Relaxed structures: Fd-3m Si(111) on R-3c NaNO3(0001)

7 cells of Si(111) on 4 of NaNO3(0001), with [12-3] along [1-210]; the film is strained by −0.9% and −0.9% in the plane and +0.6% along its normal. The learned potential PET-MAD placed the film on the substrate, for up to three pairs of terminations. DFT then relaxed up to 6 Å on each side of the interface, with the rest of the substrate held and the rest of the film rigid, and the same atoms of each slab alone.

The strained slab of Fd-3m Si(111) alone (H7Si112), relaxed in r2SCAN+rVV10:
119
Lattice="-10.0689 0 0 5.0344 -8.7199 0 0 0 38.4" pbc="T T F"
Si -1.106 -8.133 7.138
Si -4.702 -6.888 7.139
Si 1.771 -5.642 7.137
Si -1.826 -4.397 7.137
Si -5.421 -3.151 7.138
Si 1.052 -1.905 7.138
Si -2.544 -0.659 7.137
Si -3.264 -8.549 7.767
Si 3.208 -7.303 7.767
Si -0.388 -6.057 7.766
Si -3.984 -4.811 7.767
Si -7.58 -3.566 7.767
Si -1.107 -2.32 7.766
Si -4.703 -1.074 7.766
Si -3.284 -8.551 10.141
Si 3.189 -7.305 10.141
Si -0.407 -6.06 10.141
Si -4.003 -4.814 10.141
Si -7.6 -3.568 10.141
Si -1.127 -2.323 10.14
Si -4.723 -1.077 10.14
Si 1.031 -7.723 10.926
Si -2.565 -6.476 10.927
Si -6.16 -5.23 10.927
Si 0.312 -3.985 10.926
Si -3.284 -2.739 10.927
Si -6.88 -1.494 10.926
Si -0.407 -0.248 10.926
Si 1.033 -7.726 13.287
Si -2.564 -6.481 13.287
Si -6.16 -5.235 13.287
Si 0.313 -3.989 13.287
Si -3.283 -2.743 13.287
Si -6.879 -1.498 13.287
Si -0.406 -0.252 13.287
Si -1.124 -8.141 14.087
Si -4.72 -6.895 14.087
Si 1.753 -5.649 14.087
Si -1.843 -4.404 14.087
Si -5.439 -3.158 14.087
Si 1.034 -1.912 14.087
Si -2.562 -0.667 14.087
Si -1.125 -8.141 16.44
Si -4.721 -6.896 16.44
Si 1.752 -5.65 16.44
Si -1.844 -4.404 16.44
Si -5.44 -3.159 16.44
Si 1.033 -1.913 16.44
Si -2.563 -0.667 16.44
Si -3.282 -8.556 17.24
Si 3.191 -7.31 17.24
Si -0.405 -6.065 17.24
Si -4.001 -4.819 17.24
Si -7.597 -3.573 17.24
Si -1.124 -2.328 17.24
Si -4.72 -1.082 17.24
Si -3.283 -8.557 19.593
Si 3.19 -7.311 19.593
Si -0.406 -6.065 19.593
Si -4.002 -4.819 19.593
Si -7.598 -3.574 19.593
Si -1.125 -2.328 19.593
Si -4.721 -1.082 19.593
Si 1.034 -7.726 20.393
Si -2.562 -6.48 20.393
Si -6.159 -5.234 20.393
Si 0.314 -3.989 20.393
Si -3.282 -2.743 20.393
Si -6.878 -1.497 20.393
Si -0.405 -0.251 20.393
Si 1.033 -7.726 22.746
Si -2.564 -6.481 22.746
Si -6.16 -5.235 22.746
Si 0.313 -3.989 22.746
Si -3.283 -2.743 22.746
Si -6.879 -1.498 22.746
Si -0.406 -0.252 22.746
Si -1.124 -8.141 23.546
Si -4.72 -6.895 23.546
Si 1.753 -5.649 23.546
Si -1.843 -4.404 23.546
Si -5.439 -3.158 23.546
Si 1.034 -1.912 23.546
Si -2.562 -0.667 23.546
Si -1.126 -8.14 25.892
Si -4.722 -6.895 25.892
Si 1.751 -5.649 25.892
Si -1.845 -4.403 25.892
Si -5.441 -3.158 25.892
Si 1.032 -1.912 25.892
Si -2.564 -0.666 25.892
Si -3.284 -8.557 26.689
Si 3.189 -7.312 26.689
Si -0.407 -6.066 26.689
Si -4.003 -4.82 26.689
Si -7.599 -3.575 26.689
Si -1.126 -2.329 26.689
Si -4.722 -1.083 26.689
Si -3.293 -8.558 29.037
Si 3.18 -7.312 29.037
Si -0.416 -6.067 29.037
Si -4.012 -4.821 29.037
Si -7.608 -3.575 29.037
Si -1.135 -2.33 29.037
Si -4.731 -1.084 29.037
Si 1.023 -7.728 29.806
Si -2.573 -6.482 29.806
Si -6.169 -5.237 29.806
Si 0.304 -3.991 29.806
Si -3.292 -2.745 29.806
Si -6.888 -1.499 29.806
Si -0.415 -0.254 29.806
H 1.023 -7.731 31.3
H -2.573 -6.485 31.3
H -6.169 -5.239 31.3
H 0.304 -3.994 31.3
H -3.293 -2.748 31.3
H -6.889 -1.502 31.3
H -0.416 -0.256 31.3
